Relaxed structures from a DFT study of SiH3(NEt2) adsorbed on bare Ge(100), with buckled dimers (p(2×2))

They can include metastable forms and reference structures, such as a clean host or a free molecule. Learned potentials proposed many of the starting structures, and made any amorphous part.

A slab (C4Ge56H29NSi), relaxed in r2SCAN+rVV10 with the first 32 atoms held:
91
Lattice="11.3135 0 0 0 11.3135 0 0 0 31" pbc="T T F"
H 3.683 0.842 5.007
H 9.322 0.855 5
H 4.815 1.974 5.007
H 10.459 1.992 5
H 0.855 3.665 5
H 6.498 3.683 5.007
H 1.992 4.802 5
H 7.63 4.815 5.007
H 3.665 6.511 5
H 9.34 6.498 5.007
H 4.802 7.649 5
H 10.472 7.63 5.007
H 0.842 9.34 5.007
H 6.511 9.322 5
H 1.974 10.472 5.007
H 7.649 10.459 5
Ge 2.828 0 5.938
Ge 8.485 0 5.938
Ge 0 2.828 5.938
Ge 5.657 2.828 5.938
Ge 2.828 5.657 5.938
Ge 8.485 5.657 5.938
Ge 0 8.485 5.938
Ge 5.657 8.485 5.938
Ge 1.414 1.414 7.353
Ge 7.071 1.414 7.353
Ge 4.243 4.243 7.353
Ge 9.899 4.243 7.353
Ge 1.414 7.071 7.353
Ge 7.071 7.071 7.353
Ge 4.243 9.899 7.353
Ge 9.899 9.899 7.353
Ge 11.299 0.012 8.754
Ge 8.52 2.792 8.757
Ge 2.79 2.873 8.759
Ge 0.011 5.652 8.763
Ge 5.649 5.663 8.764
Ge 2.881 8.431 8.756
Ge 8.442 8.527 8.762
Ge 5.665 11.3 8.763
Ge 4.232 1.443 10.082
Ge 7.088 4.218 10.093
Ge 9.866 7.082 10.088
Ge 1.434 9.871 10.053
Ge 9.911 1.401 10.249
Ge 1.411 4.277 10.261
Ge 4.268 7.045 10.274
Ge 7.042 9.907 10.269
Ge 0.002 8.491 11.446
Ge 2.82 11.307 11.428
Ge 5.637 2.842 11.484
Ge 8.455 5.675 11.479
Ge 8.461 0.02 11.705
Ge 11.3 2.855 11.686
Ge 5.665 8.462 11.747
Ge 2.847 5.653 11.75
Ge 1.543 1.452 12.989
Ge 9.751 4.233 13.034
Ge 9.854 9.765 13.013
Ge 4.087 9.89 13.025
Ge 7.11 1.591 13.067
Ge 4.258 4.086 13.086
Ge 7.203 7.033 13.096
Ge 1.443 7.245 13.051
Ge 4.961 0.711 13.815
Ge 10.617 6.372 13.817
Ge 0.647 10.668 13.814
Ge 6.291 4.985 14.211
Ge 3.225 2.349 14.598
Ge 8.943 8.071 14.609
Ge 2.347 8.999 14.614
Ge 8.141 3.233 14.681
H 3.685 6.492 14.877
H 5.475 8.143 15.451
Si 4.608 7.032 15.891
N 5.714 5.608 16.18
H 5.918 2.762 16.307
H 4.017 4.382 16.285
H 7.473 6.73 16.313
C 4.896 4.58 16.905
H 7.626 5.077 16.88
C 6.976 5.955 16.904
C 5.599 3.277 17.215
H 3.939 7.305 17.182
H 4.895 2.624 17.732
H 4.536 5.036 17.833
H 6.473 3.413 17.853
C 6.787 6.444 18.329
H 6.143 7.324 18.379
H 7.761 6.728 18.727
H 6.372 5.676 18.983

A slab (C4Ge56H29NSi), relaxed in r2SCAN+rVV10 with the first 32 atoms held:
91
Lattice="11.3135 0 0 0 11.3135 0 0 0 31" pbc="T T F"
H 3.683 0.842 5.007
H 9.322 0.855 5
H 4.815 1.974 5.007
H 10.459 1.992 5
H 0.855 3.665 5
H 6.498 3.683 5.007
H 1.992 4.802 5
H 7.63 4.815 5.007
H 3.665 6.511 5
H 9.34 6.498 5.007
H 4.802 7.649 5
H 10.472 7.63 5.007
H 0.842 9.34 5.007
H 6.511 9.322 5
H 1.974 10.472 5.007
H 7.649 10.459 5
Ge 2.828 0 5.938
Ge 8.485 0 5.938
Ge 0 2.828 5.938
Ge 5.657 2.828 5.938
Ge 2.828 5.657 5.938
Ge 8.485 5.657 5.938
Ge 0 8.485 5.938
Ge 5.657 8.485 5.938
Ge 1.414 1.414 7.353
Ge 7.071 1.414 7.353
Ge 4.243 4.243 7.353
Ge 9.899 4.243 7.353
Ge 1.414 7.071 7.353
Ge 7.071 7.071 7.353
Ge 4.243 9.899 7.353
Ge 9.899 9.899 7.353
Ge 11.302 0.01 8.757
Ge 8.524 2.789 8.756
Ge 2.784 2.875 8.761
Ge 0.007 5.654 8.761
Ge 5.649 5.665 8.761
Ge 2.88 8.434 8.757
Ge 8.439 8.531 8.763
Ge 5.661 11.304 8.76
Ge 4.226 1.44 10.081
Ge 7.089 4.218 10.083
Ge 9.864 7.083 10.087
Ge 1.436 9.871 10.062
Ge 9.913 1.398 10.253
Ge 1.398 4.276 10.263
Ge 4.271 7.049 10.27
Ge 7.041 9.92 10.267
Ge 2.818 11.312 11.445
Ge 5.644 2.838 11.468
Ge 8.457 5.668 11.473
Ge 0.002 8.485 11.451
Ge 8.462 0.023 11.712
Ge 11.292 2.852 11.699
Ge 2.845 5.655 11.735
Ge 5.662 8.479 11.742
Ge 1.547 1.463 13.012
Ge 4.262 4.09 13.048
Ge 9.731 4.227 13.046
Ge 9.86 9.765 13.019
Ge 4.082 9.888 13.046
Ge 7.101 1.6 13.067
Ge 7.226 7.063 13.07
Ge 1.457 7.239 13.052
Ge 4.961 0.711 13.821
Ge 10.632 6.358 13.802
Ge 0.66 10.662 13.807
Ge 6.245 5.069 14.188
Ge 3.249 2.373 14.606
Ge 8.972 8.046 14.608
Ge 2.341 8.992 14.638
Ge 8.083 3.268 14.694
H 5.737 8.171 15.063
H 3.878 6.639 15.278
H 3.589 4.94 15.612
C 4.013 5.856 16.029
N 5.493 5.627 16.159
C 5.744 8.165 16.154
H 7.273 6.693 16.489
H 4.746 8.44 16.495
H 6.445 8.936 16.477
H 5.494 2.982 16.578
C 6.211 6.836 16.706
H 2.259 6.524 17.02
Si 5.912 4.237 17.234
C 3.269 6.22 17.303
H 7.358 4.33 17.497
H 6.103 6.838 17.798
H 3.721 7.058 17.834
H 3.186 5.378 17.988
H 5.18 4.428 18.509

A slab (C4Ge56H29NSi), relaxed in r2SCAN+rVV10 with the first 32 atoms held:
91
Lattice="11.3135 0 0 0 11.3135 0 0 0 31" pbc="T T F"
H 3.683 0.842 5.007
H 9.322 0.855 5
H 4.815 1.974 5.007
H 10.459 1.992 5
H 0.855 3.665 5
H 6.498 3.683 5.007
H 1.992 4.802 5
H 7.63 4.815 5.007
H 3.665 6.511 5
H 9.34 6.498 5.007
H 4.802 7.649 5
H 10.472 7.63 5.007
H 0.842 9.34 5.007
H 6.511 9.322 5
H 1.974 10.472 5.007
H 7.649 10.459 5
Ge 2.828 0 5.938
Ge 8.485 0 5.938
Ge 0 2.828 5.938
Ge 5.657 2.828 5.938
Ge 2.828 5.657 5.938
Ge 8.485 5.657 5.938
Ge 0 8.485 5.938
Ge 5.657 8.485 5.938
Ge 1.414 1.414 7.353
Ge 7.071 1.414 7.353
Ge 4.243 4.243 7.353
Ge 9.899 4.243 7.353
Ge 1.414 7.071 7.353
Ge 7.071 7.071 7.353
Ge 4.243 9.899 7.353
Ge 9.899 9.899 7.353
Ge 11.303 0.012 8.759
Ge 8.527 2.786 8.761
Ge 2.784 2.873 8.762
Ge 0.011 5.649 8.757
Ge 5.649 5.665 8.762
Ge 2.872 8.441 8.76
Ge 8.44 8.53 8.761
Ge 5.664 11.303 8.758
Ge 4.224 1.434 10.078
Ge 7.095 4.222 10.085
Ge 9.882 7.093 10.076
Ge 1.436 9.883 10.076
Ge 9.918 1.395 10.264
Ge 1.389 4.266 10.263
Ge 4.263 7.051 10.263
Ge 7.048 9.925 10.264
Ge 2.825 0.004 11.465
Ge 5.643 2.832 11.46
Ge 8.486 5.674 11.46
Ge 11.308 8.499 11.46
Ge 8.474 0.014 11.724
Ge 11.3 2.841 11.724
Ge 2.822 5.662 11.72
Ge 5.655 8.488 11.72
Ge 4.219 4.087 13.027
Ge 7.23 7.093 13.026
Ge 1.431 7.234 13.046
Ge 1.557 1.451 13.054
Ge 7.1 1.591 13.064
Ge 9.726 4.218 13.066
Ge 9.856 9.753 13.059
Ge 4.09 9.874 13.057
Ge 4.964 0.703 13.826
Ge 10.606 6.358 13.832
Ge 0.683 10.627 13.844
Ge 6.294 5.02 13.961
Ge 3.28 2.391 14.638
Ge 8.037 3.279 14.703
Ge 8.91 8.039 14.654
Ge 2.376 8.934 14.652
H 5.64 5.587 15.538
H 2.426 5.678 15.646
C 1.942 5.606 16.624
H 1.032 6.21 16.592
H 1.655 4.566 16.783
H 5.272 7.586 16.804
Si 5.502 6.142 17.003
H 5.972 3.348 17.392
H 3.482 3.494 17.472
H 6.813 5.807 17.588
H 3.037 7.199 17.556
C 2.864 6.132 17.717
N 4.167 5.46 17.792
C 4.082 4.056 18.2
C 5.43 3.38 18.343
H 5.283 2.347 18.659
H 2.38 6.031 18.696
H 6.059 3.879 19.081
H 3.542 4.022 19.155
